Relaxed structures: I4/mcm CuAl2(101) on P63/m PrBr3(10-10)

6 cells of CuAl2(101) on 4 of PrBr3(10-10), with [10-1] along [1-210]; the film is strained by +3.4% and −1.1% in the plane and −1.2% along its normal. The learned potential PET-MAD placed the film on the substrate, for up to three pairs of terminations. DFT then relaxed up to 6 Å on each side of the interface, with the rest of the substrate held and the rest of the film rigid, and the same atoms of each slab alone.

The interface (84 Al, 72 Br, 42 Cu and 24 Pr atoms), relaxed in r2SCAN+rVV10:
222
Lattice="0 7.9343 0 -17.7663 0 0 0 0 48" pbc="T T F"
Br -16.652 4.937 7.386
Br -12.211 4.937 7.386
Br -7.769 4.937 7.386
Br -3.328 4.937 7.386
Br -16.651 1.821 8.878
Br -12.209 1.821 8.878
Br -7.768 1.821 8.878
Br -3.326 1.821 8.878
Pr -14.429 3.993 9.19
Pr -9.987 3.993 9.19
Pr -5.546 3.993 9.19
Pr -1.104 3.993 9.19
Br -14.432 7.062 9.509
Br -9.991 7.062 9.509
Br -5.549 7.062 9.509
Br -1.107 7.062 9.509
Br -16.654 4.796 11.171
Br -12.212 4.796 11.171
Br -7.77 4.796 11.171
Br -3.329 4.796 11.171
Pr -16.656 7.913 11.472
Pr -12.215 7.913 11.472
Pr -7.773 7.913 11.472
Pr -3.332 7.913 11.472
Br -14.437 2.075 11.71
Br -9.995 2.075 11.71
Br -5.553 2.075 11.71
Br -1.112 2.075 11.71
Br -14.435 6.673 13.205
Br -9.994 6.673 13.205
Br -5.552 6.673 13.205
Br -1.11 6.673 13.205
Br -16.656 1.261 14.387
Br -12.214 1.261 14.387
Br -7.773 1.261 14.387
Br -3.331 1.261 14.387
Br -16.656 5.832 15.844
Br -12.214 5.832 15.844
Br -7.773 5.832 15.844
Br -3.331 5.832 15.844
Pr -14.435 0 16.087
Pr -9.994 0 16.087
Pr -5.552 0 16.087
Pr -1.11 0 16.087
Br -14.435 3.126 16.436
Br -9.994 3.126 16.436
Br -5.552 3.126 16.436
Br -1.11 3.126 16.436
Br -16.656 0.841 18.028
Br -12.214 0.841 18.028
Br -7.773 0.841 18.028
Br -3.331 0.841 18.028
Pr -16.656 3.967 18.377
Pr -12.214 3.967 18.377
Pr -7.773 3.967 18.377
Pr -3.331 3.967 18.377
Br -14.435 6.069 18.619
Br -9.994 6.069 18.619
Br -5.552 6.069 18.619
Br -1.11 6.069 18.619
Br -14.435 2.706 20.076
Br -9.994 2.706 20.076
Br -5.552 2.706 20.076
Br -1.11 2.706 20.076
Br -16.656 5.228 21.259
Br -12.214 5.228 21.259
Br -7.773 5.228 21.259
Br -3.331 5.228 21.259
Br -3.32 1.865 22.603
Br -12.225 1.894 22.691
Br -7.776 1.891 22.741
Br -16.646 1.9 22.818
Pr -5.553 3.963 22.929
Pr -14.459 3.99 23.005
Pr -9.993 3.991 22.958
Pr -1.079 3.958 22.966
Br -5.619 7.101 23.181
Br -1.007 7.077 23.222
Br -14.501 7.09 23.301
Br -9.946 7.12 23.258
Br -3.367 4.771 24.793
Br -12.158 4.815 24.863
Br -7.763 4.848 24.934
Pr -3.292 7.892 24.944
Br -16.673 4.797 25.001
Pr -12.235 0.041 25.096
Pr -7.74 0.031 25.199
Br -5.493 2.067 25.526
Pr -16.685 7.846 25.494
Br -14.427 2.101 25.599
Br -9.971 2.109 25.566
Br -1.188 2.063 25.551
Br -5.392 6.714 26.821
Br -1.412 6.676 26.807
Br -14.187 6.726 26.86
Br -10.056 6.835 26.94
Al -16.906 0.015 28.989
Al -8.129 3.739 29.054
Al -14.088 3.763 29.084
Al -2.239 3.769 29.085
Al -11.086 0.02 29.231
Al -5.245 7.813 29.197
Cu -6.825 1.695 29.345
Cu -0.873 1.741 29.33
Cu -15.692 5.656 29.326
Cu -12.729 1.738 29.351
Cu -9.694 5.608 29.376
Cu -3.791 5.623 29.421
Al -16.735 3.354 29.649
Al -10.801 3.321 29.684
Al -4.878 3.296 29.702
Al -13.677 7.357 29.793
Al -1.82 7.368 29.779
Al -7.772 7.324 29.869
Al -14.809 1.769 30.814
Al -8.875 1.777 30.845
Al -2.904 1.778 30.848
Al -11.79 5.7 30.807
Al -17.712 5.754 30.808
Al -5.845 5.671 30.863
Cu -6.841 3.345 31.227
Cu -12.767 3.36 31.223
Cu -0.897 3.37 31.219
Cu -15.716 7.33 31.152
Cu -9.813 7.31 31.185
Cu -3.861 7.329 31.169
Al -17.696 0.994 31.523
Al -14.735 4.969 31.526
Al -5.902 1.024 31.626
Al -8.801 4.931 31.567
Al -2.857 4.954 31.592
Al -11.842 1.031 31.66
Al -16.623 3.353 32.694
Al -10.695 3.373 32.705
Al -4.776 3.367 32.71
Al -13.696 7.294 32.716
Al -7.762 7.301 32.717
Al -1.796 7.343 32.7
Cu -15.661 0.959 33.036
Cu -9.742 0.955 33.046
Cu -3.819 0.955 33.036
Cu -12.706 4.93 33.046
Cu -6.77 4.925 33.063
Cu -0.832 4.939 33.055
Al -13.668 2.528 33.406
Al -7.739 2.522 33.415
Al -1.794 2.519 33.402
Al -16.603 6.495 33.372
Al -10.69 6.477 33.383
Al -4.755 6.488 33.385
Al -17.7 0.941 34.534
Al -11.778 0.941 34.534
Al -5.856 0.941 34.534
Al -14.739 4.909 34.534
Al -8.817 4.909 34.534
Al -2.895 4.909 34.534
Cu -15.688 2.517 34.885
Cu -9.766 2.517 34.885
Cu -3.844 2.517 34.885
Cu -12.727 6.484 34.885
Cu -6.805 6.484 34.885
Cu -0.883 6.484 34.885
Al -14.745 0.123 35.239
Al -8.823 0.123 35.239
Al -2.901 0.123 35.239
Al -17.706 4.09 35.239
Al -11.784 4.09 35.239
Al -5.862 4.09 35.239
Al -13.659 2.503 36.376
Al -7.737 2.503 36.376
Al -1.815 2.503 36.376
Al -16.62 6.47 36.376
Al -10.698 6.47 36.376
Al -4.776 6.47 36.376
Cu -12.702 0.122 36.714
Cu -6.78 0.122 36.714
Cu -0.858 0.122 36.714
Cu -15.663 4.089 36.714
Cu -9.741 4.089 36.714
Cu -3.819 4.089 36.714
Al -16.616 1.693 37.078
Al -10.694 1.693 37.078
Al -4.772 1.693 37.078
Al -13.655 5.66 37.078
Al -7.733 5.66 37.078
Al -1.811 5.66 37.078
Al -14.722 0.08 38.203
Al -8.8 0.08 38.203
Al -2.878 0.08 38.203
Al -17.683 4.047 38.203
Al -11.761 4.047 38.203
Al -5.839 4.047 38.203
Cu -12.747 1.709 38.559
Cu -6.825 1.709 38.559
Cu -0.903 1.709 38.559
Cu -15.708 5.676 38.559
Cu -9.786 5.676 38.559
Cu -3.864 5.676 38.559
Al -14.73 3.339 38.935
Al -8.808 3.339 38.935
Al -2.886 3.339 38.935
Al -17.691 7.306 38.935
Al -11.769 7.306 38.935
Al -5.847 7.306 38.935
Al -16.694 1.744 40.07
Al -10.772 1.744 40.07
Al -4.849 1.744 40.07
Al -13.733 5.712 40.07
Al -7.811 5.712 40.07
Al -1.888 5.712 40.07
Cu -12.687 3.376 40.457
Cu -6.765 3.376 40.457
Cu -0.843 3.376 40.457
Cu -15.648 7.344 40.457
Cu -9.726 7.344 40.457
Cu -3.804 7.344 40.457
Al -14.068 1.281 40.657
Al -8.146 1.281 40.657
Al -2.224 1.281 40.657
Al -17.029 5.248 40.657
Al -11.107 5.248 40.657
Al -5.185 5.248 40.657

The strained slab of I4/mcm CuAl2(101) alone (84 Al and 42 Cu atoms), relaxed in r2SCAN+rVV10:
126
Lattice="0 7.9343 0 -17.7663 0 0 0 0 25.6" pbc="T T F"
Al -14.037 3.822 6.99
Al -8.115 3.822 6.989
Al -2.193 3.822 6.991
Al -16.998 7.79 6.99
Al -11.075 7.79 6.99
Al -5.153 7.79 6.99
Cu -12.691 1.723 7.247
Cu -6.769 1.723 7.246
Cu -0.848 1.723 7.247
Cu -15.653 5.69 7.247
Cu -9.73 5.69 7.246
Cu -3.809 5.69 7.247
Al -16.694 3.368 7.618
Al -10.772 3.368 7.617
Al -4.85 3.368 7.617
Al -13.733 7.335 7.617
Al -7.811 7.335 7.617
Al -1.889 7.335 7.617
Al -14.749 1.772 8.749
Al -8.827 1.772 8.749
Al -2.905 1.772 8.749
Al -17.71 5.739 8.749
Al -11.788 5.739 8.749
Al -5.866 5.739 8.749
Cu -12.746 3.372 9.132
Cu -6.824 3.372 9.132
Cu -0.902 3.372 9.132
Cu -15.708 7.339 9.132
Cu -9.786 7.339 9.132
Cu -3.864 7.339 9.133
Al -17.683 1.013 9.455
Al -11.761 1.013 9.455
Al -5.839 1.012 9.455
Al -14.722 4.98 9.455
Al -8.8 4.98 9.455
Al -2.878 4.98 9.455
Al -16.619 3.373 10.612
Al -10.697 3.373 10.612
Al -4.775 3.373 10.612
Al -13.658 7.34 10.612
Al -7.736 7.34 10.611
Al -1.814 7.34 10.612
Cu -15.654 0.985 10.97
Cu -9.732 0.985 10.97
Cu -3.81 0.984 10.97
Cu -12.693 4.951 10.971
Cu -6.771 4.952 10.971
Cu -0.849 4.952 10.971
Al -13.644 2.546 11.318
Al -7.722 2.546 11.318
Al -1.8 2.546 11.318
Al -16.605 6.514 11.318
Al -10.683 6.514 11.318
Al -4.761 6.514 11.318
Al -17.697 0.968 12.449
Al -11.775 0.968 12.449
Al -5.853 0.968 12.449
Al -14.736 4.936 12.449
Al -8.814 4.936 12.449
Al -2.892 4.936 12.449
Cu -15.685 2.544 12.8
Cu -9.763 2.544 12.8
Cu -3.841 2.544 12.8
Cu -12.724 6.511 12.8
Cu -6.802 6.511 12.8
Cu -0.88 6.511 12.8
Al -14.743 0.15 13.154
Al -8.821 0.15 13.154
Al -2.898 0.15 13.154
Al -17.704 4.117 13.154
Al -11.782 4.117 13.154
Al -5.86 4.117 13.154
Al -13.656 2.53 14.291
Al -7.734 2.53 14.291
Al -1.812 2.53 14.291
Al -16.617 6.497 14.291
Al -10.695 6.497 14.291
Al -4.773 6.497 14.291
Cu -12.7 0.149 14.629
Cu -6.778 0.149 14.629
Cu -0.855 0.149 14.629
Cu -15.661 4.116 14.629
Cu -9.739 4.116 14.629
Cu -3.817 4.116 14.629
Al -16.614 1.72 14.993
Al -10.691 1.72 14.993
Al -4.769 1.72 14.993
Al -13.653 5.687 14.993
Al -7.731 5.687 14.993
Al -1.808 5.687 14.993
Al -14.72 0.107 16.118
Al -8.797 0.107 16.118
Al -2.875 0.107 16.118
Al -17.681 4.074 16.118
Al -11.758 4.074 16.118
Al -5.836 4.074 16.118
Cu -12.745 1.736 16.474
Cu -6.822 1.736 16.474
Cu -0.9 1.736 16.474
Cu -15.706 5.703 16.474
Cu -9.784 5.703 16.474
Cu -3.861 5.703 16.474
Al -14.728 3.366 16.851
Al -8.806 3.366 16.851
Al -2.883 3.366 16.851
Al -17.689 7.333 16.851
Al -11.767 7.333 16.851
Al -5.844 7.333 16.851
Al -16.691 1.771 17.985
Al -10.769 1.771 17.985
Al -4.847 1.771 17.985
Al -13.73 5.739 17.985
Al -7.808 5.739 17.985
Al -1.886 5.739 17.985
Cu -12.685 3.403 18.372
Cu -6.763 3.403 18.372
Cu -0.84 3.403 18.372
Cu -15.646 7.371 18.372
Cu -9.723 7.371 18.372
Cu -3.801 7.371 18.372
Al -14.066 1.308 18.572
Al -8.143 1.308 18.572
Al -2.221 1.308 18.572
Al -17.027 5.275 18.572
Al -11.104 5.275 18.572
Al -5.182 5.275 18.572
